Relaxed crystal structures

DyCu3Fe4O12 (Im-3), relaxed in r2SCAN+U:
{"group": "Im-3", "cell": {"a": 7.361}, "sites": [["Dy", "2a", 0, 0, 0], ["Cu", "6b", 0, 0.5, 0.5], ["Fe", "8c", 0.25, 0.25, 0.25], ["O", "24g", 0, 0.1646, 0.3082]]}

La3DyFe4O12 (Pm), relaxed in r2SCAN+U:
{"group": "Pm", "cell": {"a": 5.6, "b": 7.816, "c": 5.489, "beta": 90.28}, "sites": [["Dy", "1a", 0.055, 0, 0.986], ["La", "1a", 0.537, 0, 0.5097], ["La", "1b", 0.4538, 0.5, 0.4909], ["La", "1b", 0.9612, 0.5, 0.009], ["Fe", "2c", -0.0043, 0.2455, 0.4994], ["Fe", "2c", 0.5002, 0.2467, 0.0032], ["O", "1a", 0.4582, 0, 0.0805], ["O", "1a", 0.9774, 0, 0.3921], ["O", "1b", 0.0097, 0.5, 0.5773], ["O", "1b", 0.5181, 0.5, 0.9227], ["O", "2c", 0.2791, 0.2027, 0.719], ["O", "2c", 0.7957, 0.1947, 0.8009], ["O", "2c", 0.702, 0.2901, 0.2971], ["O", "2c", 0.2074, 0.2905, 0.2132]]}

LaAc3Fe4O12 (P4/nbm), relaxed in r2SCAN+U:
{"group": "P4/nbm", "origin": 1, "cell": {"a": 5.597, "c": 16.021}, "sites": [["La", "2c", 0, 0.5, 0], ["Ac", "2d", 0, 0.5, 0.5], ["Ac", "4h", 0, 0.5, 0.2489], ["Fe", "4g", 0, 0, 0.1222], ["Fe", "4g", 0, 0, 0.3743], ["O", "2a", 0, 0, 0], ["O", "2b", 0, 0, 0.5], ["O", "4g", 0, 0, 0.248], ["O", "8m", 0.1994, 0.6994, 0.1216], ["O", "8m", 0.2876, 0.7876, 0.3744]]}

LaAc3Fe4O12 (C2/m), relaxed in r2SCAN+U:
{"group": "C2/m", "cell": {"a": 7.968, "b": 7.929, "c": 15.922, "beta": 90.51}, "sites": [["La", "4i", 0.2574, 0, -0.0011], ["Ac", "4i", 0.251, 0, 0.4994], ["Ac", "4i", 0.2475, 0, 0.2501], ["Ac", "4i", 0.7486, 0, 0.248], ["Fe", "8j", 0.0005, 0.2496, 0.1222], ["Fe", "8j", -0.0005, 0.2498, 0.3742], ["O", "4g", 0, 0.2943, 0], ["O", "8j", 0.0007, 0.2194, 0.248], ["O", "4h", 0, 0.2792, 0.5], ["O", "8j", 0.2514, 0.2906, 0.1212], ["O", "8j", 0.2497, 0.225, 0.3744], ["O", "4i", 0.0412, 0, 0.1053], ["O", "4i", 0.4648, 0, 0.1392], ["O", "4i", 0.976, 0, 0.3887], ["O", "4i", 0.5229, 0, 0.3603]]}

LaBi3Fe4O12 (Pm), relaxed in r2SCAN:
{"group": "Pm", "cell": {"a": 5.636, "b": 7.819, "c": 5.45, "beta": 89.47}, "sites": [["La", "1a", 0.038, 0, 0.992], ["Bi", "1a", 0.5392, 0, 0.5095], ["Bi", "1b", 0.4428, 0.5, 0.4978], ["Bi", "1b", 0.945, 0.5, 0.012], ["Fe", "2c", -0.0088, 0.2505, 0.5042], ["Fe", "2c", 0.4946, 0.2521, 0.0027], ["O", "1a", 0.4726, 0, 0.0976], ["O", "1a", 0.9721, 0, 0.4303], ["O", "1b", 0.0288, 0.5, 0.599], ["O", "1b", 0.5165, 0.5, 0.9104], ["O", "2c", 0.2932, 0.2023, 0.7039], ["O", "2c", 0.7911, 0.213, 0.8042], ["O", "2c", 0.6959, 0.2945, 0.3044], ["O", "2c", 0.1936, 0.2956, 0.2014]]}

LaAc3Fe4O12 (P42/mmc), relaxed in r2SCAN+U:
{"group": "P4_2/mmc", "cell": {"a": 7.914, "c": 8.011}, "sites": [["La", "2e", 0, 0, 0.25], ["Ac", "2f", 0.5, 0.5, 0.25], ["Ac", "4i", 0, 0.5, 0.2487], ["Fe", "8q", 0.2476, 0.2481, 0], ["O", "8n", 0.2467, 0.2467, 0.25], ["O", "4j", 0.1986, 0, 0], ["O", "4l", 0.2937, 0, 0.5], ["O", "4m", 0.2905, 0.5, 0], ["O", "4k", 0.2082, 0.5, 0.5]]}

NdAc3Fe4O12 (P42/mmc), relaxed in r2SCAN+U:
{"group": "P4_2/mmc", "cell": {"a": 7.896, "c": 8}, "sites": [["Nd", "2e", 0, 0, 0.25], ["Ac", "2f", 0.5, 0.5, 0.25], ["Ac", "4i", 0, 0.5, 0.2483], ["Fe", "8q", 0.2461, 0.2468, 0], ["O", "8n", 0.2435, 0.2435, 0.25], ["O", "4j", 0.1924, 0, 0], ["O", "4l", 0.2965, 0, 0.5], ["O", "4m", 0.2913, 0.5, 0], ["O", "4k", 0.2077, 0.5, 0.5]]}

LaAc3Fe4O12 (P42/nmc), relaxed in r2SCAN+U:
{"group": "P4_2/nmc", "origin": 1, "cell": {"a": 7.939, "c": 7.983}, "sites": [["La", "2a", 0, 0, 0], ["Ac", "2b", 0, 0, 0.5], ["Ac", "4d", 0, 0.5, 0.0103], ["Fe", "8e", 0.25, 0.25, 0.25], ["O", "8f", 0.2651, 0.2651, 0], ["O", "8g", 0, 0.2076, 0.2294], ["O", "8g", 0, 0.2905, 0.763]]}

LaAc3Fe4O12 (P42/nmc), relaxed in HSE06:
{"group": "P4_2/nmc", "origin": 1, "cell": {"a": 7.937, "c": 7.949}, "sites": [["La", "2a", 0, 0, 0], ["Ac", "2b", 0, 0, 0.5], ["Ac", "4d", 0, 0.5, 0.0142], ["Fe", "8e", 0.25, 0.25, 0.25], ["O", "8f", 0.2695, 0.2695, 0], ["O", "8g", 0, 0.2055, 0.2246], ["O", "8g", 0, 0.2937, 0.7665]]}
